Relaxed surfaces of AgInSe2 (I-42d)

Miller indices refer to the conventional cell with roughly a = 6.1 Å, c = 11.7 Å. A slab's termination, or an adsorbate's site, needn't be the most stable one. Unless it was free, the lattice is the bulk crystal's, which may come from another functional.

A (110) slab (4 Ag, 4 In and 8 Se atoms), relaxed in RPBE with the first 8 atoms held:
16
Lattice="7.5626 0 0 -2.3219 7.1973 0 0 0 21.1456" pbc="T T F"
Se -1.106 6.27 9.426
Ag 3.781 0 9.46
Se 3.876 2.727 9.494
In -1.161 3.599 9.46
Ag 0 0 11.686
Se 0.095 2.727 11.652
In 2.62 3.599 11.686
Se 2.675 6.27 11.72
Se 2.465 6.457 6.993
Se -0.045 2.67 7.253
In 6.998 0.147 7.823
Ag 2.264 3.999 7.77
In 3.216 0.147 13.323
Ag 6.045 3.999 13.375
Se 3.736 2.67 13.892
Se -1.316 6.457 14.153

A (110) slab with N added as an adsorbate (4 Ag, 4 In, 1 N and 8 Se atoms, net moment 1 μB), relaxed in RPBE with the first 8 atoms held:
17
Lattice="7.5626 0 0 -2.3219 7.1973 0 0 0 21.1456" pbc="T T F"
Se 2.465 6.457 5.743
Se -0.045 2.67 6.003
Ag 2.264 3.999 6.52
In 6.998 0.147 6.573
Ag 3.781 0 8.21
Se 3.876 2.727 8.244
In -1.161 3.599 8.21
Se -1.106 6.27 8.176
Se 0.137 2.636 10.356
In 2.648 3.643 10.457
Se 2.714 6.331 10.462
Ag -2.086 6.924 10.683
Ag -1.023 4.262 11.97
In 1.178 7.18 12.416
Se 3.955 3.289 12.841
Se -1.157 6.524 13.146
N 4.38 1.644 13.394

A (110) slab with N added as an adsorbate (4 Ag, 4 In, 1 N and 8 Se atoms, net moment 1 μB), relaxed in RPBE with the first 8 atoms held:
17
Lattice="7.5626 0 0 -2.3219 7.1973 0 0 0 21.1456" pbc="T T F"
Se 2.465 6.457 5.743
Se -0.045 2.67 6.003
Ag 2.264 3.999 6.52
In 6.998 0.147 6.573
Ag 3.781 0 8.21
Se 3.876 2.727 8.244
In -1.161 3.599 8.21
Se -1.106 6.27 8.176
Se 0.114 2.77 10.404
In 2.692 3.6 10.462
Se 2.62 6.267 10.48
Ag -2.093 7.058 10.654
N 1.518 6.124 11.94
Ag -0.584 4.7 11.994
In 2.824 0.653 12.718
Se 3.713 3.03 12.789
Se -1.702 6.652 13.241

A (110) slab with N added as an adsorbate (4 Ag, 4 In, 1 N and 8 Se atoms, net moment 1 μB), relaxed in RPBE with the first 8 atoms held:
17
Lattice="7.5626 0 0 -2.3219 7.1973 0 0 0 21.1456" pbc="T T F"
Se 2.465 6.457 5.743
Se -0.045 2.67 6.003
Ag 2.264 3.999 6.52
In 6.998 0.147 6.573
Ag 3.781 0 8.21
Se 3.876 2.727 8.244
In -1.161 3.599 8.21
Se -1.106 6.27 8.176
Se 0.148 2.741 10.371
In 2.683 3.715 10.442
Se 2.871 6.355 10.462
Ag -2.011 7.116 10.703
In 3.018 0.197 11.664
Ag 6.082 3.269 12.333
Se 3.563 2.624 12.659
Se -1.271 6.493 13.519
N -1.194 4.811 13.853

A (110) slab (4 Ag, 4 In and 8 Se atoms), relaxed in RPBE with the first 8 atoms held:
16
Lattice="7.5626 0 0 -2.3219 7.1973 0 0 0 21.1456" pbc="T T F"
Se 2.465 6.457 5.743
Se -0.045 2.67 6.003
Ag 2.264 3.999 6.52
In 6.998 0.147 6.573
Ag 3.781 0 8.21
Se 3.876 2.727 8.244
In -1.161 3.599 8.21
Se -1.106 6.27 8.176
Se 0.115 2.665 10.37
In 2.612 3.63 10.437
Se 2.773 6.305 10.455
Ag -2.013 7.035 10.702
In 3.329 0.164 12.08
Ag 6.135 3.969 12.121
Se 3.767 2.702 12.632
Se -1.096 6.362 13.091

A (110) slab with C added as an adsorbate (4 Ag, 1 C, 4 In and 8 Se atoms), relaxed in RPBE with the first 8 atoms held:
17
Lattice="7.5626 0 0 -2.3219 7.1973 0 0 0 21.1456" pbc="T T F"
Se 2.465 6.457 5.743
Se -0.045 2.67 6.003
Ag 2.264 3.999 6.52
In 6.998 0.147 6.573
Ag 3.781 0 8.21
Se 3.876 2.727 8.244
In -1.161 3.599 8.21
Se -1.106 6.27 8.176
Ag 0.003 0.102 10.423
Se 0.101 2.836 10.436
In 2.733 3.738 10.459
Se 2.715 6.36 10.548
In 2.616 0.058 11.736
Se 3.627 2.573 12.63
Ag 6.188 3.018 12.704
C -0.409 3.441 14.448
Se 0.155 4.047 15.924

A (110) slab with C added as an adsorbate (4 Ag, 1 C, 4 In and 8 Se atoms), relaxed in RPBE with the first 8 atoms held:
17
Lattice="7.5626 0 0 -2.3219 7.1973 0 0 0 21.1456" pbc="T T F"
Se 2.465 6.457 5.743
Se -0.045 2.67 6.003
Ag 2.264 3.999 6.52
In 6.998 0.147 6.573
Ag 3.781 0 8.21
Se 3.876 2.727 8.244
In -1.161 3.599 8.21
Se -1.106 6.27 8.176
Se 0.234 2.594 10.255
Ag 4.895 7.023 10.423
Se 2.393 6.176 10.514
In 2.795 3.572 10.556
Ag 5.974 3.09 11.935
C 5.125 7.018 12.669
Se 3.677 2.711 12.882
In 5.019 0.075 13.175
Se -1.27 5.938 13.35

A (110) slab with C added as an adsorbate (4 Ag, 1 C, 4 In and 8 Se atoms), relaxed in RPBE with the first 8 atoms held:
17
Lattice="7.5626 0 0 -2.3219 7.1973 0 0 0 21.1456" pbc="T T F"
Se 2.465 6.457 5.743
Se -0.045 2.67 6.003
Ag 2.264 3.999 6.52
In 6.998 0.147 6.573
Ag 3.781 0 8.21
Se 3.876 2.727 8.244
In -1.161 3.599 8.21
Se -1.106 6.27 8.176
Se 0.126 2.63 10.329
In 2.622 3.597 10.426
Se 2.962 6.287 10.422
Ag 5.772 3.054 11.946
C 2.105 6.568 12.102
In 2.398 0.235 12.417
Se 3.391 2.788 12.815
Ag 5.333 6.192 12.835
Se 2.903 6.149 13.68

A (110) slab with C added as an adsorbate (4 Ag, 1 C, 4 In and 8 Se atoms), relaxed in RPBE with the first 8 atoms held:
17
Lattice="7.5626 0 0 -2.3219 7.1973 0 0 0 21.1456" pbc="T T F"
Se 2.465 6.457 5.743
Se -0.045 2.67 6.003
Ag 2.264 3.999 6.52
In 6.998 0.147 6.573
Ag 3.781 0 8.21
Se 3.876 2.727 8.244
In -1.161 3.599 8.21
Se -1.106 6.27 8.176
Se 2.652 6.183 10.406
Ag 0.149 0.125 10.489
Se 0.018 2.863 10.487
In 2.606 3.451 10.475
C 4.031 3.257 12.23
In 1.063 6.92 12.299
Ag 5.139 5.005 12.538
Se -1.309 7.149 13.128
Se 4.6 1.935 13.305
